Relaxed structures: F-43m ZnSe(110) on P-62m CaP(10-10)

2 cells of ZnSe(110) on 1 of CaP(10-10), with [001] along [0001]; the film is strained by +1.1% and −4.5% in the plane and +0.7% along its normal. The learned potential PET-MAD placed the film on the substrate, for up to three pairs of terminations. DFT then relaxed up to 6 Å on each side of the interface, with the rest of the substrate held and the rest of the film rigid, and the same atoms of each slab alone.

The interface (24 Ca, 24 P, 20 Se and 20 Zn atoms), relaxed in r2SCAN+rVV10:
88
Lattice="5.7042 0 0 0 7.626 0 0 0 60.48" pbc="T T F"
Ca 2.852 5.466 7.81
P 1.105 7.566 7.844
P 4.591 7.575 7.843
Ca 0.001 2.434 8.085
P 1.726 3.79 9.93
P 3.979 3.786 9.927
Ca 2.852 1.046 9.977
Ca 5.702 6.144 10.046
Ca 0 2.622 12.04
P 1.147 0 12.19
P 4.557 0 12.19
Ca 2.852 5.176 12.349
Ca 2.852 1.363 14.232
P 1.147 3.813 14.391
P 4.557 3.813 14.391
Ca 0 6.451 14.558
P 1.734 0 16.593
P 3.97 0 16.593
Ca 0 2.349 16.593
Ca 2.852 4.9 16.593
Ca 0 6.451 18.627
P 1.147 3.813 18.794
P 4.557 3.813 18.794
Ca 2.852 1.363 18.954
Ca 2.852 5.176 20.836
P 1.147 0 20.996
P 4.557 0 20.996
Ca 0 2.638 21.162
Ca 2.852 1.087 23.197
P 1.734 3.813 23.197
P 3.97 3.813 23.197
Ca 0 6.162 23.197
Ca 0 2.638 25.232
P 1.147 0 25.399
P 4.557 0 25.399
Ca 2.852 5.176 25.558
Ca 2.841 1.373 27.436
P 4.535 3.826 27.528
P 1.138 3.84 27.574
Ca 5.682 6.455 27.787
Ca 5.698 2.358 29.69
P 3.943 0.036 29.832
Ca 2.816 4.953 29.767
P 1.692 0.024 29.893
P 4.548 3.907 31.652
Ca 5.568 6.399 31.91
Ca 2.912 1.658 31.992
P 1.041 3.84 31.974
Zn 1.86 4.213 34.132
Se 3.332 6.319 34.178
Se 3.494 2.454 34.637
Zn 2.284 0.545 35.231
Se 0.569 4.442 36.323
Zn 4.617 6.203 36.298
Se 0.391 0.522 36.603
Zn 4.812 2.578 36.625
Zn 1.808 4.438 38.434
Se 3.368 6.28 38.432
Zn 1.887 0.55 38.534
Se 3.302 2.518 38.525
Se 0.476 0.592 40.492
Zn 4.703 2.498 40.492
Se 0.476 4.405 40.492
Zn 4.703 6.311 40.492
Zn 1.851 0.592 42.503
Se 3.329 2.498 42.503
Zn 1.851 4.405 42.503
Se 3.329 6.311 42.503
Se 0.476 0.592 44.513
Zn 4.703 2.498 44.513
Se 0.476 4.405 44.513
Zn 4.703 6.311 44.513
Zn 1.851 0.592 46.523
Se 3.329 2.498 46.523
Zn 1.851 4.405 46.523
Se 3.329 6.311 46.523
Zn 4.716 2.503 48.501
Zn 4.716 6.316 48.501
Se 0.497 0.596 48.553
Se 0.497 4.409 48.553
Se 3.318 2.506 50.502
Se 3.318 6.319 50.502
Zn 1.827 0.6 50.636
Zn 1.827 4.412 50.636
Zn 5.114 2.505 52.051
Zn 5.114 6.318 52.051
Se 0.602 0.598 52.724
Se 0.602 4.411 52.724

The strained slab of F-43m ZnSe(110) alone (20 Se and 20 Zn atoms), relaxed in r2SCAN+rVV10:
40
Lattice="5.7042 0 0 0 7.626 0 0 0 32" pbc="T T F"
Se 3.428 2.508 6.783
Se 3.429 6.32 6.782
Zn 2.236 0.601 7.455
Zn 2.235 4.415 7.455
Zn 4.652 2.508 8.873
Zn 4.653 6.321 8.871
Se 0.44 0.601 9.005
Se 0.44 4.415 9.005
Zn 1.838 0.598 11.008
Se 3.322 2.504 10.957
Zn 1.838 4.412 11.007
Se 3.323 6.318 10.956
Se 0.447 0.593 12.987
Zn 4.674 2.5 12.987
Se 0.447 4.406 12.987
Zn 4.674 6.313 12.987
Zn 1.822 0.593 14.997
Se 3.299 2.5 14.997
Zn 1.822 4.406 14.997
Se 3.299 6.313 14.997
Se 0.447 0.593 17.007
Zn 4.674 2.5 17.007
Se 0.447 4.406 17.007
Zn 4.674 6.313 17.007
Zn 1.822 0.593 19.017
Se 3.299 2.5 19.017
Zn 1.822 4.406 19.017
Se 3.299 6.313 19.017
Se 0.468 0.598 21.047
Zn 4.687 2.505 20.995
Se 0.468 4.411 21.047
Zn 4.687 6.318 20.995
Se 3.288 2.507 22.997
Se 3.288 6.32 22.997
Zn 1.798 0.601 23.13
Zn 1.798 4.414 23.13
Zn 5.084 2.507 24.545
Zn 5.084 6.32 24.545
Se 0.572 0.6 25.218
Se 0.572 4.413 25.218
